Relaxed structures from a DFT study of cyclo[CH2CH2CH2CH2CH2] adsorbed on N/Ti-terminated TiN(100)

They can include metastable forms and reference structures, such as a clean host or a free molecule. Learned potentials proposed many of the starting structures, and made any amorphous part.

A slab (C5H10N48Ti48), relaxed in rev-vdW-DF2 with the first 48 atoms held:
111
Lattice="10.7848 0 0 -4.148 9.9552 0 0 0 25" pbc="T T F"
N 0.01 0 6
Ti 2.084 0.415 6
N 4.158 0.83 6
Ti 6.232 1.244 6
N 8.306 1.659 6
Ti -0.405 2.074 6
N 1.669 2.489 6
Ti 3.743 2.904 6
N 5.817 3.318 6
Ti 7.891 3.733 6
N -0.82 4.148 6
Ti 1.254 4.563 6
N 3.328 4.978 6
Ti 5.402 5.392 6
N 7.476 5.807 6
Ti -1.234 6.222 6
N 0.84 6.637 6
Ti 2.914 7.052 6
N 4.988 7.466 6
Ti 7.062 7.881 6
N -1.649 8.296 6
Ti 0.425 8.711 6
N 2.499 9.126 6
Ti 4.573 9.54 6
Ti 0.01 0 8.115
N 2.084 0.415 8.115
Ti 4.158 0.83 8.115
N 6.232 1.244 8.115
Ti 8.306 1.659 8.115
N -0.405 2.074 8.115
Ti 1.669 2.489 8.115
N 3.743 2.904 8.115
Ti 5.817 3.318 8.115
N 7.891 3.733 8.115
Ti -0.82 4.148 8.115
N 1.254 4.563 8.115
Ti 3.328 4.978 8.115
N 5.402 5.392 8.115
Ti 7.476 5.807 8.115
N -1.234 6.222 8.115
Ti 0.84 6.637 8.115
N 2.914 7.052 8.115
Ti 4.988 7.466 8.115
N 7.062 7.881 8.115
Ti -1.649 8.296 8.115
N 0.425 8.711 8.115
Ti 2.499 9.126 8.115
N 4.573 9.54 8.115
N 0.01 0 10.242
Ti 2.086 0.414 10.224
N 4.158 0.83 10.238
Ti 6.231 1.244 10.224
N 8.306 1.659 10.244
Ti -0.404 2.074 10.223
N 1.669 2.489 10.242
Ti 3.743 2.902 10.224
N 5.817 3.318 10.243
Ti 7.892 3.733 10.222
N -0.819 4.148 10.244
Ti 1.254 4.563 10.222
N 3.328 4.978 10.244
Ti 5.402 5.393 10.222
N 7.476 5.807 10.243
Ti -1.234 6.223 10.224
N 0.84 6.637 10.244
Ti 2.913 7.052 10.222
N 4.988 7.467 10.244
Ti 7.063 7.882 10.224
N -1.649 8.296 10.238
Ti 0.423 8.712 10.225
N 2.499 9.126 10.244
Ti 4.573 9.54 10.222
Ti 0.009 0 12.236
Ti 4.159 0.83 12.237
Ti 8.306 1.659 12.238
Ti 1.669 2.49 12.236
Ti 5.817 3.319 12.237
Ti -0.819 4.148 12.238
Ti 3.328 4.978 12.238
Ti 7.476 5.807 12.237
Ti 0.84 6.636 12.238
Ti 4.988 7.466 12.238
Ti -1.649 8.296 12.237
Ti 2.5 9.126 12.238
N 2.083 0.416 12.374
N 6.234 1.245 12.388
N -0.404 2.074 12.391
N 3.743 2.904 12.388
N 7.891 3.733 12.389
N 1.255 4.563 12.389
N 5.403 5.392 12.39
N -1.234 6.221 12.389
N 2.914 7.051 12.39
N 7.061 7.882 12.388
N 0.426 8.71 12.389
N 4.573 9.54 12.389
H 4.092 0.71 14.644
H -1.708 8.512 14.666
H 0.672 0.122 14.987
H 2.12 2.017 14.969
C 3.774 0.768 15.704
C -1.83 8.816 15.725
C 1.4 0.095 15.815
C 2.342 1.329 15.802
H 0.363 8.655 15.944
H 4.522 1.391 16.214
H -2.227 7.937 16.252
C -0.475 9.297 16.255
H 0.812 0.066 16.745
H 2.225 1.915 16.726
H -0.49 9.321 17.358

A slab (C5H10N48Ti48), relaxed in rev-vdW-DF2 with the first 48 atoms held:
111
Lattice="10.7848 0 0 -4.148 9.9552 0 0 0 25" pbc="T T F"
N 0.01 0 6
Ti 2.084 0.415 6
N 4.158 0.83 6
Ti 6.232 1.244 6
N 8.306 1.659 6
Ti -0.405 2.074 6
N 1.669 2.489 6
Ti 3.743 2.904 6
N 5.817 3.318 6
Ti 7.891 3.733 6
N -0.82 4.148 6
Ti 1.254 4.563 6
N 3.328 4.978 6
Ti 5.402 5.392 6
N 7.476 5.807 6
Ti -1.234 6.222 6
N 0.84 6.637 6
Ti 2.914 7.052 6
N 4.988 7.466 6
Ti 7.062 7.881 6
N -1.649 8.296 6
Ti 0.425 8.711 6
N 2.499 9.126 6
Ti 4.573 9.54 6
Ti 0.01 0 8.115
N 2.084 0.415 8.115
Ti 4.158 0.83 8.115
N 6.232 1.244 8.115
Ti 8.306 1.659 8.115
N -0.405 2.074 8.115
Ti 1.669 2.489 8.115
N 3.743 2.904 8.115
Ti 5.817 3.318 8.115
N 7.891 3.733 8.115
Ti -0.82 4.148 8.115
N 1.254 4.563 8.115
Ti 3.328 4.978 8.115
N 5.402 5.392 8.115
Ti 7.476 5.807 8.115
N -1.234 6.222 8.115
Ti 0.84 6.637 8.115
N 2.914 7.052 8.115
Ti 4.988 7.466 8.115
N 7.062 7.881 8.115
Ti -1.649 8.296 8.115
N 0.425 8.711 8.115
Ti 2.499 9.126 8.115
N 4.573 9.54 8.115
N 0.01 0 10.243
Ti 2.084 0.417 10.224
N 4.158 0.83 10.241
Ti 6.231 1.245 10.223
N 8.306 1.659 10.244
Ti -0.404 2.075 10.224
N 1.669 2.489 10.238
Ti 3.742 2.904 10.224
N 5.817 3.318 10.242
Ti 7.891 3.733 10.222
N -0.819 4.148 10.244
Ti 1.256 4.562 10.225
N 3.328 4.978 10.238
Ti 5.401 5.391 10.224
N 7.476 5.807 10.244
Ti -1.234 6.222 10.222
N 0.84 6.636 10.244
Ti 2.913 7.05 10.224
N 4.987 7.466 10.243
Ti 7.062 7.881 10.222
N -1.649 8.296 10.244
Ti 0.425 8.711 10.222
N 2.498 9.125 10.244
Ti 4.572 9.541 10.222
Ti 0.01 0 12.237
Ti 4.158 0.829 12.236
Ti 8.306 1.659 12.238
Ti 1.669 2.489 12.237
Ti 5.818 3.319 12.236
Ti -0.82 4.148 12.238
Ti 3.328 4.978 12.237
Ti 7.476 5.807 12.238
Ti 0.839 6.637 12.238
Ti 4.987 7.466 12.237
Ti -1.649 8.296 12.238
Ti 2.499 9.126 12.238
N 2.084 0.414 12.388
N 6.231 1.245 12.391
N -0.406 2.074 12.389
N 3.744 2.903 12.374
N 7.891 3.733 12.389
N 1.253 4.563 12.389
N 5.403 5.392 12.388
N -1.235 6.222 12.39
N 2.913 7.053 12.389
N 7.061 7.881 12.39
N 0.425 8.71 12.389
N 4.573 9.54 12.389
H 1.823 2.538 14.658
H 3.322 4.799 14.66
H 3.881 1.371 14.963
H 5.199 3.359 14.967
C 2.153 2.507 15.716
C 3.478 4.506 15.718
C 3.62 2.042 15.799
C 4.478 3.337 15.801
H 1.283 4.522 15.962
H 1.454 1.836 16.235
H 3.822 5.412 16.238
C 2.165 3.938 16.264
H 3.786 1.466 16.722
H 5.071 3.406 16.726
H 2.193 3.917 17.367

A slab (C5H10N48Ti48), relaxed in rev-vdW-DF2 with the first 48 atoms held:
111
Lattice="10.7848 0 0 -4.148 9.9552 0 0 0 25" pbc="T T F"
N 0.01 0 6
Ti 2.084 0.415 6
N 4.158 0.83 6
Ti 6.232 1.244 6
N 8.306 1.659 6
Ti -0.405 2.074 6
N 1.669 2.489 6
Ti 3.743 2.904 6
N 5.817 3.318 6
Ti 7.891 3.733 6
N -0.82 4.148 6
Ti 1.254 4.563 6
N 3.328 4.978 6
Ti 5.402 5.392 6
N 7.476 5.807 6
Ti -1.234 6.222 6
N 0.84 6.637 6
Ti 2.914 7.052 6
N 4.988 7.466 6
Ti 7.062 7.881 6
N -1.649 8.296 6
Ti 0.425 8.711 6
N 2.499 9.126 6
Ti 4.573 9.54 6
Ti 0.01 0 8.115
N 2.084 0.415 8.115
Ti 4.158 0.83 8.115
N 6.232 1.244 8.115
Ti 8.306 1.659 8.115
N -0.405 2.074 8.115
Ti 1.669 2.489 8.115
N 3.743 2.904 8.115
Ti 5.817 3.318 8.115
N 7.891 3.733 8.115
Ti -0.82 4.148 8.115
N 1.254 4.563 8.115
Ti 3.328 4.978 8.115
N 5.402 5.392 8.115
Ti 7.476 5.807 8.115
N -1.234 6.222 8.115
Ti 0.84 6.637 8.115
N 2.914 7.052 8.115
Ti 4.988 7.466 8.115
N 7.062 7.881 8.115
Ti -1.649 8.296 8.115
N 0.425 8.711 8.115
Ti 2.499 9.126 8.115
N 4.573 9.54 8.115
N 0.01 0 10.241
Ti 2.083 0.413 10.224
N 4.158 0.829 10.243
Ti 6.232 1.244 10.222
N 8.306 1.659 10.244
Ti -0.405 2.074 10.222
N 1.669 2.489 10.244
Ti 3.743 2.904 10.222
N 5.817 3.318 10.243
Ti 7.891 3.734 10.224
N -0.82 4.148 10.244
Ti 1.253 4.563 10.222
N 3.328 4.978 10.244
Ti 5.404 5.394 10.224
N 7.476 5.807 10.238
Ti -1.236 6.223 10.225
N 0.839 6.637 10.244
Ti 2.913 7.052 10.222
N 4.987 7.466 10.241
Ti 7.063 7.88 10.224
N -1.649 8.296 10.239
Ti 0.424 8.71 10.224
N 2.498 9.125 10.244
Ti 4.573 9.54 10.223
Ti 0.009 0.001 12.236
Ti 4.158 0.829 12.237
Ti 8.306 1.659 12.238
Ti 1.669 2.489 12.238
Ti 5.817 3.318 12.237
Ti -0.82 4.147 12.238
Ti 3.328 4.977 12.238
Ti 7.476 5.807 12.237
Ti 0.84 6.637 12.238
Ti 4.986 7.466 12.236
Ti -1.649 8.296 12.237
Ti 2.499 9.126 12.238
N 2.083 0.415 12.389
N 6.232 1.244 12.389
N -0.405 2.074 12.389
N 3.743 2.903 12.39
N 7.891 3.732 12.389
N 1.254 4.562 12.389
N 5.401 5.392 12.387
N -1.234 6.221 12.39
N 2.913 7.051 12.389
N 7.06 7.881 12.373
N 0.426 8.711 12.389
N 4.573 9.54 12.391
H 7.371 5.932 14.665
H -1.921 8.197 14.67
H 5.503 7.386 14.925
H 6.811 9.379 14.964
C 7.203 6.236 15.717
C -2.255 8.235 15.726
C 6.204 7.407 15.777
C 7.064 8.701 15.796
H -1.39 6.219 15.992
H 6.849 5.335 16.24
H -1.559 8.905 16.249
C -2.275 6.806 16.279
H 5.586 7.339 16.685
H 6.888 9.268 16.723
H -2.319 6.83 17.382

A slab (C5H10N48Ti48), relaxed in rev-vdW-DF2 with the first 48 atoms held:
111
Lattice="10.7848 0 0 -4.148 9.9552 0 0 0 25" pbc="T T F"
N 0.01 0 6
Ti 2.084 0.415 6
N 4.158 0.83 6
Ti 6.232 1.244 6
N 8.306 1.659 6
Ti -0.405 2.074 6
N 1.669 2.489 6
Ti 3.743 2.904 6
N 5.817 3.318 6
Ti 7.891 3.733 6
N -0.82 4.148 6
Ti 1.254 4.563 6
N 3.328 4.978 6
Ti 5.402 5.392 6
N 7.476 5.807 6
Ti -1.234 6.222 6
N 0.84 6.637 6
Ti 2.914 7.052 6
N 4.988 7.466 6
Ti 7.062 7.881 6
N -1.649 8.296 6
Ti 0.425 8.711 6
N 2.499 9.126 6
Ti 4.573 9.54 6
Ti 0.01 0 8.115
N 2.084 0.415 8.115
Ti 4.158 0.83 8.115
N 6.232 1.244 8.115
Ti 8.306 1.659 8.115
N -0.405 2.074 8.115
Ti 1.669 2.489 8.115
N 3.743 2.904 8.115
Ti 5.817 3.318 8.115
N 7.891 3.733 8.115
Ti -0.82 4.148 8.115
N 1.254 4.563 8.115
Ti 3.328 4.978 8.115
N 5.402 5.392 8.115
Ti 7.476 5.807 8.115
N -1.234 6.222 8.115
Ti 0.84 6.637 8.115
N 2.914 7.052 8.115
Ti 4.988 7.466 8.115
N 7.062 7.881 8.115
Ti -1.649 8.296 8.115
N 0.425 8.711 8.115
Ti 2.499 9.126 8.115
N 4.573 9.54 8.115
N 0.01 0 10.244
Ti 2.086 0.417 10.225
N 4.158 0.83 10.238
Ti 6.229 1.243 10.224
N 8.306 1.659 10.244
Ti -0.402 2.075 10.223
N 1.669 2.489 10.238
Ti 3.742 2.901 10.224
N 5.817 3.318 10.241
Ti 7.892 3.734 10.222
N -0.819 4.148 10.243
Ti 1.255 4.56 10.224
N 3.329 4.978 10.242
Ti 5.403 5.393 10.223
N 7.477 5.807 10.243
Ti -1.234 6.221 10.222
N 0.84 6.637 10.244
Ti 2.914 7.053 10.222
N 4.988 7.466 10.243
Ti 7.061 7.88 10.222
N -1.649 8.296 10.244
Ti 0.425 8.713 10.223
N 2.499 9.126 10.243
Ti 4.572 9.54 10.222
Ti 0.01 0 12.238
Ti 4.158 0.829 12.237
Ti 8.306 1.659 12.238
Ti 1.669 2.489 12.238
Ti 5.818 3.318 12.236
Ti -0.819 4.148 12.238
Ti 3.329 4.978 12.236
Ti 7.476 5.807 12.238
Ti 0.84 6.637 12.238
Ti 4.988 7.466 12.238
Ti -1.649 8.295 12.237
Ti 2.499 9.126 12.237
N 2.083 0.413 12.389
N 6.233 1.245 12.387
N -0.406 2.073 12.389
N 3.745 2.905 12.374
N 7.892 3.733 12.389
N 1.255 4.564 12.389
N 5.402 5.392 12.391
N -1.234 6.222 12.389
N 2.914 7.052 12.389
N 7.062 7.881 12.39
N 0.425 8.709 12.388
N 4.573 9.54 12.389
H 4.163 0.958 14.657
H 1.897 2.453 14.658
H 5.306 3.025 14.957
H 3.318 4.342 14.988
C 4.187 1.289 15.714
C 2.181 2.606 15.718
C 4.644 2.758 15.798
C 3.345 3.61 15.813
H 2.174 0.409 15.952
H 4.859 0.594 16.236
H 1.271 2.942 16.236
C 2.754 1.292 16.259
H 5.227 2.926 16.716
H 3.273 4.19 16.745
H 2.772 1.316 17.363

A slab (C5H10N48Ti48), relaxed in rev-vdW-DF2 with the first 48 atoms held:
111
Lattice="10.7848 0 0 -4.148 9.9552 0 0 0 25" pbc="T T F"
N 0.01 0 6
Ti 2.084 0.415 6
N 4.158 0.83 6
Ti 6.232 1.244 6
N 8.306 1.659 6
Ti -0.405 2.074 6
N 1.669 2.489 6
Ti 3.743 2.904 6
N 5.817 3.318 6
Ti 7.891 3.733 6
N -0.82 4.148 6
Ti 1.254 4.563 6
N 3.328 4.978 6
Ti 5.402 5.392 6
N 7.476 5.807 6
Ti -1.234 6.222 6
N 0.84 6.637 6
Ti 2.914 7.052 6
N 4.988 7.466 6
Ti 7.062 7.881 6
N -1.649 8.296 6
Ti 0.425 8.711 6
N 2.499 9.126 6
Ti 4.573 9.54 6
Ti 0.01 0 8.115
N 2.084 0.415 8.115
Ti 4.158 0.83 8.115
N 6.232 1.244 8.115
Ti 8.306 1.659 8.115
N -0.405 2.074 8.115
Ti 1.669 2.489 8.115
N 3.743 2.904 8.115
Ti 5.817 3.318 8.115
N 7.891 3.733 8.115
Ti -0.82 4.148 8.115
N 1.254 4.563 8.115
Ti 3.328 4.978 8.115
N 5.402 5.392 8.115
Ti 7.476 5.807 8.115
N -1.234 6.222 8.115
Ti 0.84 6.637 8.115
N 2.914 7.052 8.115
Ti 4.988 7.466 8.115
N 7.062 7.881 8.115
Ti -1.649 8.296 8.115
N 0.425 8.711 8.115
Ti 2.499 9.126 8.115
N 4.573 9.54 8.115
N 0.01 0 10.244
Ti 2.086 0.416 10.223
N 4.158 0.83 10.239
Ti 6.231 1.242 10.224
N 8.306 1.659 10.242
Ti -0.404 2.075 10.222
N 1.669 2.489 10.243
Ti 3.743 2.901 10.224
N 5.817 3.319 10.242
Ti 7.892 3.734 10.223
N -0.82 4.148 10.243
Ti 1.254 4.562 10.222
N 3.329 4.978 10.244
Ti 5.403 5.394 10.222
N 7.476 5.807 10.243
Ti -1.235 6.221 10.223
N 0.84 6.637 10.244
Ti 2.914 7.054 10.223
N 4.987 7.467 10.243
Ti 7.061 7.881 10.222
N -1.649 8.296 10.244
Ti 0.427 8.713 10.226
N 2.499 9.126 10.238
Ti 4.57 9.54 10.224
Ti 0.01 0 12.238
Ti 4.158 0.83 12.238
Ti 8.307 1.659 12.236
Ti 1.669 2.489 12.238
Ti 5.817 3.319 12.236
Ti -0.82 4.148 12.238
Ti 3.329 4.978 12.238
Ti 7.476 5.807 12.238
Ti 0.84 6.636 12.237
Ti 4.988 7.467 12.238
Ti -1.65 8.296 12.238
Ti 2.499 9.125 12.238
N 2.083 0.414 12.389
N 6.233 1.246 12.374
N -0.404 2.074 12.39
N 3.744 2.905 12.388
N 7.891 3.733 12.391
N 1.254 4.563 12.389
N 5.402 5.393 12.389
N -1.234 6.222 12.39
N 2.914 7.05 12.388
N 7.062 7.881 12.389
N 0.424 8.71 12.389
N 4.573 9.541 12.388
H 4.378 0.974 14.672
H 2.363 9.255 14.656
H 7.838 1.259 14.961
H 5.959 2.729 14.98
C 4.684 1.098 15.729
C 2.428 9.579 15.714
C 7.152 1.05 15.799
C 5.927 2.005 15.811
H 0.353 8.864 15.969
H 3.046 8.828 16.228
H 3.81 1.508 16.256
C 1.005 9.699 16.27
H 7.744 1.17 16.719
H 5.907 2.598 16.738
H 1.033 9.723 17.373
